Relaxed structures from a DFT study of these cases:
- a regular As-As bond with added F near the interface of Al2O3 on As-terminated In0.5Ga0.5As(001)
- a regular As-As bond near the interface of Al2O3 on As-terminated In0.5Ga0.5As(001)

They can include metastable forms and reference structures, such as a clean host or a free molecule. Learned potentials proposed many of the starting structures, and made any amorphous part.

A periodic cell (Al58As56FGa24H4In24O81, charge +1), relaxed in r2SCAN:
248
Lattice="11.849 0 0 0 11.7451 0 -0.5169 -0.4714 31.2563" pbc="T T T"
As 0.905 0.695 0.192
As 7.937 2.067 0.24
As 4.13 4.715 0.2
As 8.089 7.724 0.245
As 10.616 4.82 0.393
H 5.24 5.735 0.404
As 0.641 6.482 0.48
As 3.432 9.336 0.62
As 9.568 9.686 0.634
In 11.766 2.713 1.505
In 5.757 8.696 1.516
Ga 2.636 11.463 1.581
Ga 8.496 -0.004 1.729
In 5.702 2.934 1.666
Ga 8.972 5.925 1.848
Ga 2.6 5.709 1.881
In 11.662 8.59 1.864
As 4.088 1.297 3.004
As 10.063 1.373 3.101
As 7.359 4.404 3.112
As 1.413 4.046 3.224
As 4.153 7.188 3.177
As 7.19 10.168 3.17
As 1.368 10.124 3.275
As 10.102 7.275 3.507
Ga 8.66 2.809 4.563
In 5.615 11.646 4.634
In 11.596 11.622 4.644
Ga 2.839 2.721 4.664
In 11.67 5.523 4.657
In 5.683 5.711 4.68
Ga 2.76 8.64 4.652
Ga 8.566 8.751 4.703
As 1.417 7.064 6.04
As 1.413 1.302 6.132
As 7.293 1.344 6.069
As 9.946 10.222 6.123
As 4.14 4.213 6.171
As 9.984 4.208 6.152
As 7.253 7.222 6.155
As 4.085 10.138 6.155
In 11.25 8.256 7.17
Ga 8.62 -0.086 7.618
Ga 2.87 -0.032 7.616
In 5.774 2.8 7.624
In 11.663 2.788 7.591
Ga 2.749 5.703 7.614
Ga 8.605 5.711 7.604
In 5.697 8.701 7.647
F 1.033 9.105 8.335
As 10.036 1.345 9.05
As 4.203 1.369 9.143
As 1.396 4.26 9.078
As 7.298 4.286 9.117
As 9.959 7.145 9.109
As 4.092 7.205 9.076
As 7.304 10.184 9.094
As 1.745 10.417 9.423
Ga 8.73 2.845 10.533
In 11.652 5.73 10.545
In 5.791 -0.1 10.647
In 11.563 -0.074 10.615
Ga 2.788 2.833 10.556
In 5.679 5.758 10.582
Ga 8.658 8.722 10.563
Ga 2.936 8.63 10.735
As 1.409 1.382 12.003
As 7.399 1.436 12.048
As 10.103 4.229 12.048
As 1.379 7.195 12.025
As 7.308 7.223 12.019
As 4.129 4.256 12.078
As 4.3 10.091 12.125
As 10.057 10.144 12.067
Ga 2.814 -0.14 13.356
Ga 8.676 5.717 13.416
Ga 8.775 -0.004 13.514
Ga 2.681 5.681 13.507
In -0.176 8.665 13.541
In -0.154 2.804 13.621
In 5.812 2.865 13.581
In 5.836 8.627 13.698
As 4.157 1.274 14.811
As 1.435 10.263 14.838
As 9.977 7.153 14.888
As 7.457 10.298 14.948
As 4.022 7.119 14.95
As 7.336 4.439 15.07
As 10.145 1.352 15.163
As 1.398 4.263 15.153
Ga 2.865 8.867 16.284
In 5.634 -0.179 16.4
Ga 2.792 2.543 16.426
Ga 8.815 8.791 16.358
Ga 8.712 2.946 16.485
In 11.531 5.795 16.5
In -0.078 -0.222 16.645
In 5.526 5.727 16.604
As 0.781 7.974 17.512
As 6.597 7.982 17.514
H 8.434 0.343 17.746
As 2.14 0.594 17.788
As 7.33 1.383 17.78
As 4.574 3.523 17.762
As 4.678 9.609 17.868
As 10.675 9.466 17.96
As 9.993 4.515 18.244
H 1.118 7.682 18.96
Al 3.015 3.965 19.442
O 9.616 -0.234 19.733
O 1.412 4.676 19.744
O 6.88 5.907 19.819
Al -0.158 3.757 19.861
Al 6.924 7.858 19.911
O 0.005 1.971 19.956
Al 8.634 5.72 19.971
Al 1.582 1.071 20.082
Al 7.471 1.764 20.212
O 6.947 9.632 20.18
O 4.534 0.367 20.306
O 8.778 7.495 20.394
Al 10.411 1.06 20.495
O 9.145 2.348 20.515
Al 8.343 10.682 20.514
O 2.752 2.509 20.641
O 3.825 5.176 20.558
Al 5.64 10.839 20.631
O 6.096 2.813 20.706
Al 4.502 1.975 20.769
Al 5.478 5.761 20.875
O 7.14 0.181 20.958
Al 2.134 5.854 21.037
O 5.459 7.53 21.081
O 1.152 -0.107 21.278
O 2.639 7.531 21.4
O 11.151 3.879 21.585
O 8.744 4.969 21.598
O 0.389 6.403 21.591
Al 9.857 8.253 21.653
O -0.296 8.906 21.837
O 9.138 9.878 21.873
Al 9.344 3.336 22.012
Al 4.146 8.331 22.005
O 4.742 10.048 22.01
O 10.507 0.75 22.273
O 6.243 5.144 22.403
Al 1.086 7.864 22.384
Al 0.664 10.414 22.365
O 4.414 2.668 22.499
Al 6.181 3.345 22.46
O 1.989 4.775 22.497
O 7.798 2.56 22.63
Al 0.187 5.005 22.624
Al 2.715 3.214 22.753
Al 7.93 5.911 22.917
O 9.299 7.171 22.981
O 1.944 9.406 23.028
Al 9.745 10.856 23.213
Al 11.415 1.852 23.337
O 1.244 2.426 23.308
Al 4.801 10.984 23.575
O 5.897 0.753 23.736
O 10.103 3.009 23.671
O 4.11 7.724 23.709
O 11.421 10.74 23.812
O 8.48 0.03 24.001
Al 7.48 1.486 24.003
O 3.539 0.52 24.111
O 1.239 7.302 24.084
O 7.1 7.075 24.217
O 6.122 3.157 24.307
O -0.4 5.177 24.313
Al 4.642 1.945 24.427
O 8.316 4.862 24.378
O 6.144 10.014 24.363
O 9.069 9.447 24.524
O 3.228 3.303 24.615
Al 8.82 7.725 24.616
Al 2.591 8.572 24.554
Al 5.405 7.192 24.774
O 3.776 9.972 24.843
Al 9.961 4.304 24.897
O -0.038 1.407 25.019
Al 7.725 10.455 24.954
Al 6.686 4.63 25.105
Al 1.526 2.392 25.21
O 5.126 5.486 25.261
Al 0.828 6.08 25.316
Al -0.127 -0.285 25.395
Al 3.026 -0.296 25.663
O 7.906 1.665 25.799
Al 3.615 4.618 25.802
O 2.487 5.901 25.934
O 9.579 6.963 25.95
O 1.362 10.737 25.924
Al 5.328 9.852 25.983
O 0.984 3.69 26.237
O 2.46 1.301 26.279
O 4.947 1.965 26.254
O 5.338 8.094 26.309
O 2.246 8.435 26.313
O 9.865 3.458 26.442
O 10.317 0.027 26.474
Al 9.539 1.663 26.587
O 7.118 10.261 26.591
O 6.823 4.087 26.75
Al 6.564 2.322 26.755
O 0.308 6.696 26.908
O 4.419 11.109 26.875
Al 10.597 7.541 27.231
O 11.152 9.239 27.254
Al 1.145 9.549 27.328
O 3.525 3.852 27.443
Al 3.509 2.032 27.526
Al 2.161 6.981 27.464
Al 1.106 3.65 27.975
Al 5.218 7.616 28.04
Al 10.629 10.811 27.981
O 3.845 6.524 28.243
Al 9.697 3.703 28.291
Al 6.76 4.836 28.344
Al 7.694 10.016 28.254
O 9.387 1.925 28.362
O 6.906 2.019 28.423
O 6.597 6.572 28.414
O 8.402 8.46 28.371
O 0.472 11.121 28.357
O 1.857 2.126 28.614
Al 4.756 11.213 28.639
O 11.356 4.101 28.681
O 1.695 5.283 28.698
O 1.776 8.437 28.651
O 9.057 11.106 28.721
O 8.469 4.906 28.755
O 10.344 6.755 28.825
O 4.71 9.152 28.782
O 4.457 1.333 28.894
Al 3.623 4.887 28.965
O 6.552 11.171 29.01
Al 8.441 6.849 29.076
Al 8.01 0.802 29.196
O 5.429 4.092 29.22
O 2.981 11.033 29.182
Al 1.555 0.45 29.33
Al -0.073 5.737 29.317
Al 3.061 9.268 29.571
Al 5.673 2.347 29.689
H 9.474 9.422 30.463

A periodic cell (Al58As56FGa24H4In24O81, net moment 1 μB), relaxed in r2SCAN:
248
Lattice="11.849 0 0 0 11.7451 0 -0.5169 -0.4714 31.2563" pbc="T T T"
As 0.938 0.719 0.23
As 7.95 2.071 0.231
As 4.127 4.684 0.174
As 8.148 7.733 0.241
As 10.641 4.82 0.387
H 5.218 5.724 0.376
As 0.662 6.489 0.471
As 9.622 9.703 0.614
As 3.542 9.43 0.673
In 5.879 8.753 1.527
In 11.799 2.751 1.574
Ga 8.55 0.01 1.739
In 5.726 2.948 1.663
Ga 2.645 11.514 1.682
Ga 2.6 5.674 1.864
Ga 9.017 5.93 1.865
In 11.692 8.605 1.87
As 4.112 1.344 3.019
As 10.085 1.4 3.12
As 7.381 4.432 3.098
As 4.147 7.212 3.081
As 7.293 10.188 3.212
As 1.413 4.109 3.301
As 1.361 10.142 3.301
As 10.145 7.288 3.51
In 5.671 -0.06 4.618
Ga 8.684 2.848 4.597
Ga 2.793 8.633 4.632
In 11.625 -0.061 4.712
Ga 2.817 2.715 4.717
In 5.738 5.783 4.673
In 11.725 5.652 4.788
Ga 8.666 8.75 4.79
As 4.137 10.131 6.024
As 7.323 1.371 6.088
As 4.169 4.255 6.116
As 1.51 1.238 6.201
As 10.033 4.232 6.167
As 1.466 7.196 6.166
As 7.271 7.267 6.188
As 10.056 10.208 6.187
Ga 8.704 -0.075 7.624
In 5.781 2.842 7.632
In 11.721 2.758 7.58
Ga 2.803 5.705 7.62
Ga 8.674 5.766 7.611
In 11.658 8.669 7.61
In 5.665 8.792 7.71
Ga 2.974 11.42 7.823
F 4.323 10.274 8.967
As 10.075 1.372 9.069
As 4.152 1.455 9.123
As 1.387 4.295 9.068
As 7.344 4.316 9.111
As 4.132 7.157 9.073
As 10.047 7.213 9.083
As 1.346 10.114 9.138
As 7.406 10.195 9.096
Ga 8.716 2.82 10.547
Ga 2.786 8.647 10.544
In 5.685 11.572 10.533
In 11.634 -0.108 10.572
Ga 2.768 2.879 10.562
In 5.7 5.746 10.597
In 11.62 5.725 10.565
Ga 8.726 8.73 10.572
As 1.392 1.4 11.996
As 7.344 1.379 11.995
As 1.372 7.177 12.018
As 7.308 7.25 12.011
As 4.169 10.062 12.045
As 10.07 4.222 12.059
As 4.125 4.271 12.098
As 10.085 10.178 12.078
Ga 2.786 -0.144 13.335
Ga 8.652 5.73 13.414
Ga 8.747 0.001 13.487
In 5.811 2.832 13.549
Ga 2.662 5.693 13.513
In -0.175 8.657 13.528
In -0.165 2.799 13.609
In 5.752 8.653 13.622
As 4.139 1.264 14.802
As 1.422 10.261 14.848
As 9.966 7.154 14.887
As 7.418 10.283 14.906
As 4.003 7.128 14.963
As 7.314 4.427 15.058
As 10.126 1.349 15.151
As 1.384 4.256 15.159
Ga 8.786 8.794 16.334
Ga 2.848 8.871 16.305
In 5.622 -0.196 16.374
Ga 2.781 2.534 16.421
Ga 8.7 2.94 16.462
In 11.522 5.796 16.494
In -0.101 -0.225 16.638
In 5.519 5.723 16.59
As 0.751 7.981 17.524
As 6.584 7.979 17.52
H 8.422 0.334 17.728
As 2.118 0.596 17.796
As 7.319 1.375 17.758
As 4.564 3.51 17.774
As 4.678 9.616 17.891
As 10.639 9.469 17.956
As 9.983 4.512 18.246
H 1.072 7.681 18.976
Al 3.001 3.963 19.44
O 9.596 -0.234 19.741
O 1.4 4.674 19.751
O 6.876 5.897 19.825
Al -0.173 3.755 19.858
Al 6.918 7.846 19.91
O -0.006 1.968 19.969
Al 8.632 5.711 19.969
Al 1.574 1.068 20.088
Al 7.466 1.751 20.179
O 6.939 9.616 20.194
O 4.506 0.371 20.316
O 8.772 7.485 20.399
Al 10.399 1.055 20.496
O 9.133 2.34 20.52
Al 8.324 10.675 20.517
O 3.816 5.171 20.563
Al 5.61 10.825 20.593
Al 4.503 1.987 20.745
O 2.736 2.517 20.672
O 6.107 2.81 20.703
O 7.115 0.175 20.935
Al 5.473 5.75 20.876
Al 2.126 5.85 21.041
O 5.453 7.516 21.088
O 1.146 -0.108 21.29
O 2.63 7.528 21.406
O 11.143 3.873 21.587
O 8.74 4.962 21.6
O 0.382 6.399 21.601
Al 9.849 8.25 21.65
O -0.302 8.902 21.84
O 9.13 9.874 21.876
Al 9.337 3.329 22.013
Al 4.142 8.324 22.004
O 4.729 10.041 22.001
O 10.5 0.739 22.276
O 6.24 5.135 22.408
Al 1.08 7.86 22.389
Al 0.659 10.408 22.368
O 4.421 2.662 22.492
Al 6.184 3.334 22.457
O 1.985 4.769 22.5
O 7.799 2.557 22.646
Al 0.184 4.994 22.625
Al 2.711 3.196 22.712
Al 7.928 5.905 22.914
O 9.295 7.166 22.982
O 1.937 9.402 23.035
Al 9.744 10.856 23.209
Al 11.415 1.844 23.331
O 1.242 2.421 23.297
Al 4.798 10.978 23.563
O 5.895 0.744 23.741
O 10.105 3 23.672
O 4.104 7.719 23.711
O 11.416 10.729 23.817
O 8.476 0.02 24.003
Al 7.477 1.477 24.007
O 3.536 0.512 24.107
O 1.234 7.303 24.091
O 7.097 7.066 24.219
O 6.117 3.149 24.31
O -0.403 5.171 24.314
Al 4.637 1.94 24.419
O 8.316 4.858 24.379
O 6.138 10.003 24.357
O 9.065 9.438 24.528
O 3.225 3.292 24.604
Al 8.819 7.717 24.616
Al 2.587 8.567 24.56
Al 5.401 7.185 24.772
O 3.773 9.966 24.843
Al 9.96 4.295 24.896
Al 7.719 10.444 24.948
O -0.028 1.396 25.01
Al 6.683 4.624 25.098
Al 1.534 2.386 25.196
O 5.122 5.48 25.259
Al 0.823 6.076 25.315
Al -0.123 -0.293 25.395
Al 3.025 -0.302 25.662
O 7.907 1.658 25.8
Al 3.609 4.607 25.791
O 2.484 5.892 25.93
O 9.582 6.958 25.949
O 1.362 10.729 25.934
Al 5.324 9.846 25.979
O 0.985 3.677 26.23
O 2.46 1.294 26.274
O 4.945 1.954 26.25
O 5.337 8.088 26.307
O 2.251 8.427 26.325
O 9.866 3.45 26.442
O 10.328 0.028 26.481
Al 9.538 1.658 26.59
O 7.112 10.258 26.586
O 6.824 4.082 26.744
Al 6.561 2.317 26.75
O 0.307 6.696 26.905
O 4.412 11.096 26.881
Al 10.596 7.54 27.232
O 11.159 9.236 27.263
Al 1.151 9.541 27.343
O 3.52 3.841 27.435
Al 3.51 2.022 27.522
Al 2.16 6.963 27.469
Al 1.112 3.641 27.967
Al 5.22 7.604 28.036
Al 10.636 10.81 27.987
O 3.85 6.511 28.238
Al 7.698 10.009 28.247
Al 9.702 3.696 28.294
Al 6.767 4.833 28.338
O 9.388 1.921 28.363
O 6.903 2.004 28.416
O 6.603 6.569 28.414
O 8.414 8.454 28.35
O 0.478 11.112 28.379
O 1.86 2.115 28.612
Al 4.758 11.204 28.645
O 11.363 4.092 28.674
O 8.474 4.901 28.75
O 1.696 5.282 28.683
O 1.784 8.423 28.668
O 9.057 11.103 28.714
O 10.348 6.747 28.822
O 4.712 9.132 28.788
O 4.457 1.322 28.893
Al 3.63 4.873 28.958
O 6.551 11.154 29.01
Al 8.45 6.848 29.074
Al 8.01 0.797 29.198
O 5.434 4.084 29.204
O 2.988 11.013 29.203
Al -0.072 5.727 29.319
Al 1.566 0.444 29.351
Al 3.073 9.246 29.584
Al 5.675 2.341 29.69
H 9.532 9.418 30.44

A periodic cell (Al58As56FGa24H4In24O81, net moment 1 μB), relaxed in r2SCAN:
248
Lattice="11.849 0 0 0 11.7451 0 -0.5169 -0.4714 31.2563" pbc="T T T"
As 0.909 0.746 0.215
As 7.939 2.084 0.213
As 4.129 4.742 0.174
As 8.156 7.737 0.246
H 5.216 5.794 0.339
As 10.667 4.87 0.386
As 0.676 6.548 0.47
As 9.62 9.717 0.599
As 4.001 9.952 0.636
In 11.812 2.793 1.556
In 5.746 3.031 1.646
Ga 8.566 0.036 1.721
In 5.978 8.649 1.703
Ga 2.608 11.676 1.727
Ga 2.601 5.716 1.871
Ga 9.04 5.962 1.87
In 11.665 8.632 1.904
As 4.142 1.453 3.016
As 10.101 1.429 3.098
As 7.412 4.464 3.099
As 4.131 7.259 3.122
As 7.365 10.234 3.248
As 1.419 4.144 3.293
As 1.423 10.146 3.273
As 10.142 7.305 3.541
In 5.739 0.057 4.567
Ga 8.724 2.884 4.593
Ga 2.861 2.801 4.716
In 5.742 5.795 4.664
Ga 2.855 8.737 4.738
In 11.614 11.661 4.662
In 11.748 5.676 4.803
Ga 8.69 8.781 4.843
As 4.233 10.329 6.03
As 1.435 1.339 6.129
As 7.376 1.422 6.083
As 4.199 4.281 6.16
As 10.035 4.276 6.171
As 1.495 7.197 6.158
As 7.244 7.301 6.2
As 10.103 10.21 6.232
Ga 8.678 -0.084 7.621
In 5.786 2.815 7.648
In 11.67 2.795 7.618
Ga 8.66 5.798 7.612
In -0.096 8.683 7.647
F 3.09 8.739 7.603
Ga 2.795 11.593 7.606
Ga 2.835 5.758 7.659
In 5.524 8.726 7.67
As 4.161 1.335 9.093
As 10.072 1.33 9.085
As 1.423 4.277 9.074
As 7.368 4.294 9.117
As 10.064 7.234 9.076
As 1.44 10.174 9.144
As 7.302 10.166 9.053
As 4.22 7.065 9.217
Ga 2.785 2.807 10.543
Ga 8.749 2.818 10.533
In 11.634 5.717 10.548
Ga 2.806 8.601 10.533
Ga 8.686 8.723 10.541
In 5.772 -0.12 10.597
In 11.662 -0.132 10.574
In 5.764 5.645 10.694
As 1.391 1.391 12.012
As 7.38 1.41 12.03
As 1.374 7.174 12.019
As 7.341 7.229 12.036
As 4.195 10.058 11.995
As 4.119 4.192 12.125
As 10.092 4.217 12.061
As 10.07 10.163 12.053
Ga 2.798 -0.161 13.306
Ga 8.684 5.719 13.428
Ga 8.763 -0.024 13.489
Ga 2.672 5.67 13.5
In -0.19 8.65 13.514
In -0.154 2.799 13.617
In 5.805 2.806 13.6
In 5.762 8.645 13.598
As 4.138 1.219 14.818
As 1.433 10.245 14.826
As 4.015 7.115 14.945
As 9.987 7.138 14.906
As 7.423 10.266 14.907
As 10.135 1.338 15.149
As 7.327 4.418 15.066
As 1.396 4.247 15.169
Ga 8.795 8.781 16.334
Ga 2.85 8.852 16.288
In 5.628 -0.227 16.384
Ga 2.783 2.51 16.423
Ga 8.704 2.922 16.463
In 11.539 5.781 16.51
In -0.088 -0.24 16.62
In 5.523 5.711 16.585
As 0.765 7.972 17.529
As 6.587 7.964 17.521
H 8.424 0.319 17.733
As 2.118 0.577 17.803
As 7.319 1.357 17.757
As 4.557 3.498 17.779
As 4.674 9.589 17.893
As 10.651 9.462 17.953
As 9.976 4.499 18.246
H 1.101 7.697 18.982
Al 2.986 3.952 19.436
O 9.582 -0.258 19.744
O 1.384 4.66 19.752
O 6.863 5.882 19.829
Al -0.187 3.735 19.856
Al 6.904 7.83 19.912
O -0.019 1.947 19.97
Al 8.62 5.695 19.965
Al 1.56 1.047 20.091
Al 7.451 1.732 20.176
O 6.923 9.598 20.202
O 4.489 0.356 20.317
O 8.76 7.469 20.401
Al 10.384 1.035 20.494
O 9.119 2.32 20.518
Al 8.306 10.658 20.521
O 3.799 5.158 20.564
Al 5.59 10.807 20.589
Al 4.49 1.976 20.735
O 2.719 2.506 20.679
O 6.095 2.796 20.699
O 7.097 0.158 20.935
Al 5.457 5.735 20.876
Al 2.107 5.839 21.04
O 5.437 7.5 21.092
O 1.136 -0.125 21.298
O 2.612 7.514 21.415
O 11.129 3.853 21.585
O 8.727 4.946 21.597
O 0.364 6.387 21.603
Al 9.836 8.234 21.651
O -0.318 8.887 21.853
O 9.115 9.857 21.88
Al 9.321 3.311 22.008
Al 4.125 8.307 22.008
O 4.707 10.026 22
O 10.485 0.72 22.275
O 6.226 5.12 22.408
Al 1.063 7.842 22.405
Al 0.645 10.392 22.377
O 4.409 2.646 22.489
Al 6.169 3.318 22.453
O 1.965 4.753 22.497
O 7.783 2.539 22.642
Al 0.165 4.979 22.62
Al 2.692 3.176 22.688
Al 7.914 5.891 22.907
O 9.281 7.15 22.982
O 1.915 9.383 23.054
Al 9.731 10.842 23.21
Al 11.399 1.828 23.328
O 1.227 2.402 23.291
Al 4.777 10.963 23.561
O 5.876 0.728 23.745
O 10.086 2.981 23.667
O 4.087 7.706 23.717
O 11.402 10.723 23.824
O 8.457 0.003 23.999
Al 7.46 1.46 24.001
O 3.517 0.498 24.104
O 1.223 7.275 24.105
O 7.083 7.05 24.218
O 6.103 3.135 24.307
O 11.425 5.154 24.307
Al 4.618 1.93 24.411
O 8.302 4.844 24.371
O 6.117 9.984 24.352
O 9.049 9.422 24.532
O 3.208 3.284 24.596
Al 8.803 7.701 24.615
Al 2.568 8.545 24.576
Al 5.388 7.174 24.77
O 3.751 9.953 24.85
Al 9.942 4.279 24.885
Al 7.699 10.427 24.942
O -0.047 1.398 25.016
Al 6.669 4.615 25.088
Al 1.519 2.389 25.184
O 5.109 5.468 25.256
Al 0.818 6.027 25.321
Al -0.137 -0.294 25.398
Al 3.005 -0.309 25.66
O 7.891 1.647 25.792
Al 3.598 4.598 25.783
O 2.486 5.894 25.935
O 1.343 10.726 25.948
O 9.559 6.942 25.952
Al 5.304 9.836 25.976
O 4.923 1.954 26.246
O 0.976 3.704 26.206
O 2.439 1.294 26.266
O 5.321 8.076 26.305
O 9.852 3.438 26.433
O 2.23 8.426 26.35
O 10.306 0.014 26.474
Al 9.521 1.646 26.581
O 7.09 10.25 26.582
Al 6.543 2.311 26.734
O 6.813 4.074 26.735
O 0.296 6.675 26.9
O 4.401 11.098 26.872
Al 10.59 7.518 27.222
O 11.141 9.218 27.267
O 3.497 3.839 27.432
Al 1.128 9.539 27.357
Al 3.489 2.02 27.514
Al 2.138 6.949 27.476
Al 1.096 3.651 27.95
Al 5.205 7.592 28.03
Al 10.603 10.793 27.979
O 3.829 6.51 28.249
Al 7.666 10.006 28.246
Al 9.684 3.689 28.279
Al 6.75 4.819 28.33
O 9.369 1.914 28.354
O 6.881 1.994 28.4
O 6.584 6.554 28.411
O 8.373 8.451 28.36
O 0.438 11.106 28.384
O 1.831 2.119 28.593
Al 4.736 11.213 28.633
O 11.344 4.087 28.66
O 8.456 4.888 28.748
O 1.674 5.28 28.682
O 1.756 8.413 28.702
O 9.029 11.098 28.708
O 10.324 6.739 28.815
O 4.686 9.123 28.774
O 4.429 1.321 28.892
Al 3.614 4.868 28.956
O 6.523 11.154 29.006
Al 8.428 6.84 29.064
Al 7.992 0.796 29.188
O 5.414 4.073 29.193
O 2.945 11.012 29.151
Al 1.529 0.453 29.332
Al -0.104 5.714 29.334
Al 3.054 9.256 29.558
Al 5.661 2.333 29.679
H 9.568 9.389 30.431

A periodic cell (Al58As56FGa24H4In24O81, net moment 1 μB), relaxed in r2SCAN:
248
Lattice="11.849 0 0 0 11.7451 0 -0.5169 -0.4714 31.2563" pbc="T T T"
As 0.942 0.7 0.235
As 4.049 4.803 0.153
As 8.14 7.689 0.263
As 8.357 1.883 0.356
As 10.624 4.779 0.396
H 5.243 5.714 0.382
As 0.624 6.471 0.476
As 3.492 9.358 0.616
As 9.655 9.622 0.634
In 5.875 2.799 1.305
In 5.823 8.706 1.506
In 11.783 2.709 1.557
Ga 2.71 11.486 1.597
Ga 8.687 11.662 1.767
Ga 2.613 5.772 1.857
Ga 9.003 5.871 1.872
In 11.73 8.577 1.87
As 4.211 1.347 2.908
As 7.359 4.301 3.006
As 10.17 1.335 3.199
As 1.441 4.126 3.24
As 4.215 7.193 3.171
As 7.284 10.149 3.176
As 1.442 10.108 3.287
As 10.152 7.257 3.497
Ga 8.706 2.81 4.534
Ga 2.93 2.755 4.555
In 5.754 5.654 4.606
In 5.688 11.672 4.56
In 11.751 5.623 4.743
Ga 2.852 8.634 4.659
Ga 8.628 8.711 4.71
In 11.673 11.581 4.695
As 7.332 1.346 6.053
As 1.489 1.351 6.065
As 4.2 4.191 6.14
As 10.032 4.23 6.128
As 7.294 7.179 6.132
As 4.187 10.153 6.118
As 10.001 10.168 6.138
As 1.501 7.158 6.16
Ga 2.894 -0.04 7.507
In 11.695 2.786 7.54
In 11.568 8.562 7.467
Ga 8.664 -0.1 7.567
In 5.791 2.755 7.622
Ga 2.811 5.649 7.596
Ga 8.701 5.742 7.583
In 5.764 8.688 7.619
As 1.043 10.533 8.656
As 10.002 1.406 9.011
As 4.205 1.284 9.13
As 1.442 4.213 9.067
As 7.344 4.283 9.085
As 4.191 7.125 9.057
As 10.079 7.169 9.107
As 7.38 10.144 9.079
F 1.815 9.442 10.022
Ga 2.816 2.77 10.543
Ga 8.705 2.837 10.528
In 11.671 5.646 10.539
In 11.529 0.013 10.56
In 5.748 5.69 10.594
Ga 8.726 8.678 10.56
In 5.813 11.556 10.606
Ga 3.094 8.238 10.906
As 1.429 1.328 11.994
As 7.412 1.361 12.029
As 7.35 7.189 12.024
As 10.131 10.123 12.033
As 4.167 4.186 12.079
As 10.111 4.17 12.059
As 1.399 6.99 12.136
As 4.299 9.999 12.086
Ga 2.818 11.521 13.328
Ga 8.701 5.674 13.42
Ga 8.813 -0.061 13.492
In -0.135 8.619 13.519
In -0.135 2.736 13.616
In 5.84 2.788 13.573
Ga 2.72 5.525 13.593
In 5.853 8.579 13.689
As 4.163 1.205 14.793
As 1.452 10.208 14.84
As 10.007 7.118 14.878
As 7.484 10.251 14.934
As 4.048 7.054 14.958
As 7.348 4.387 15.064
As 10.152 1.305 15.168
As 1.398 4.155 15.21
Ga 2.885 8.81 16.277
In 5.657 -0.23 16.38
Ga 2.808 2.442 16.45
Ga 8.834 8.745 16.352
Ga 8.718 2.907 16.487
In 11.543 5.755 16.504
In 5.555 5.678 16.612
In -0.07 11.476 16.642
As 0.794 7.934 17.516
As 6.615 7.95 17.514
H 8.43 0.315 17.764
As 2.143 0.51 17.815
As 7.323 1.353 17.784
As 4.567 3.483 17.777
As 4.684 9.571 17.853
As 10.684 9.424 17.961
As 9.971 4.515 18.252
H 1.13 7.643 18.964
Al 2.998 3.97 19.435
O 9.617 -0.232 19.736
O 1.395 4.684 19.735
O 6.868 5.915 19.828
O -0.011 1.979 19.942
Al -0.175 3.765 19.861
Al 6.913 7.869 19.915
Al 8.62 5.73 19.986
Al 1.562 1.073 20.082
Al 7.455 1.768 20.215
O 6.937 9.646 20.178
O 4.541 0.38 20.305
O 8.763 7.508 20.402
Al 10.398 1.071 20.499
O 9.125 2.356 20.52
O 3.808 5.193 20.539
Al 8.338 10.692 20.515
O 2.732 2.508 20.609
O 6.089 2.821 20.706
Al 5.641 10.856 20.652
Al 4.485 1.994 20.752
Al 5.46 5.776 20.875
O 7.14 0.189 20.973
Al 2.117 5.871 21.023
O 5.442 7.546 21.077
O 1.119 -0.088 21.291
O 2.624 7.549 21.39
O 11.135 3.885 21.584
O 8.727 4.984 21.615
O 0.372 6.418 21.572
Al 9.835 8.27 21.665
O -0.319 8.92 21.834
O 9.119 9.898 21.885
Al 9.318 3.343 22.021
Al 4.13 8.347 22.006
O 4.727 10.065 22.016
O 10.484 0.775 22.277
O 6.217 5.157 22.4
Al 1.07 7.882 22.37
Al 0.628 10.43 22.376
O 4.39 2.697 22.48
Al 6.158 3.358 22.46
O 1.974 4.8 22.486
O 7.776 2.575 22.647
Al 0.168 5.024 22.614
Al 2.706 3.247 22.774
Al 7.899 5.927 22.933
O 9.276 7.19 22.99
O 1.92 9.425 23.021
Al 9.704 10.882 23.235
Al 11.396 1.879 23.332
O 1.224 2.467 23.302
Al 4.773 11.008 23.582
O 5.866 0.777 23.747
O 10.08 3.03 23.675
O 4.089 7.737 23.706
O 11.385 10.752 23.82
O 8.455 0.079 24.03
Al 7.434 1.529 24.046
O 3.514 0.55 24.114
O 1.22 7.315 24.062
O 7.072 7.114 24.192
O 6.098 3.166 24.304
O 11.413 5.205 24.293
O 8.28 4.881 24.398
O 6.118 10.049 24.369
Al 4.622 1.966 24.459
O 9.028 9.487 24.523
O 3.217 3.334 24.616
Al 8.778 7.764 24.613
Al 2.565 8.588 24.551
Al 5.384 7.202 24.772
O 3.744 9.995 24.836
Al 9.937 4.324 24.9
O -0.046 1.423 25.002
Al 7.691 10.499 24.975
Al 6.666 4.608 25.144
Al 1.495 2.421 25.204
O 5.12 5.496 25.277
Al 0.803 6.096 25.296
Al -0.157 -0.259 25.399
Al 2.995 -0.269 25.665
Al 3.589 4.651 25.813
O 7.829 1.665 25.865
O 2.465 5.937 25.908
O 1.334 10.773 25.93
O 9.523 7.004 25.952
Al 5.297 9.874 25.986
O 0.942 3.736 26.206
O 2.433 1.338 26.267
O 4.921 2.015 26.284
O 5.313 8.115 26.294
O 2.208 8.469 26.305
O 9.826 3.473 26.439
O 10.288 0.067 26.471
Al 9.482 1.684 26.609
O 7.077 10.283 26.603
O 6.804 4.078 26.788
Al 6.519 2.319 26.887
O 0.27 6.74 26.858
O 4.392 11.145 26.861
Al 10.57 7.572 27.215
O 11.118 9.274 27.239
Al 1.112 9.585 27.332
O 3.436 3.893 27.45
Al 3.446 2.075 27.534
Al 2.114 7.011 27.454
Al 1.08 3.704 27.95
Al 5.19 7.646 28.028
Al 10.589 10.839 27.979
O 3.805 6.573 28.206
Al 9.662 3.731 28.305
Al 7.65 10.055 28.273
O 9.332 1.962 28.365
Al 6.726 4.87 28.365
O 6.569 6.607 28.407
O 8.356 8.499 28.393
O 0.429 11.153 28.362
O 6.846 2.086 28.587
O 1.794 2.159 28.597
O 1.74 8.471 28.647
Al 4.717 11.255 28.632
O 11.326 4.137 28.661
O 1.634 5.363 28.654
O 9.02 11.136 28.703
O 8.44 4.942 28.762
O 10.32 6.79 28.809
O 4.683 9.188 28.753
O 4.398 1.367 28.874
Al 3.573 4.964 28.975
O 6.506 11.217 29.017
Al 8.416 6.883 29.083
O 5.345 4.17 29.184
O 2.941 11.054 29.16
Al 1.518 0.479 29.339
Al 7.995 0.828 29.27
Al -0.113 5.767 29.329
Al 3.04 9.292 29.562
Al 5.507 2.442 29.77
H 9.526 9.403 30.46
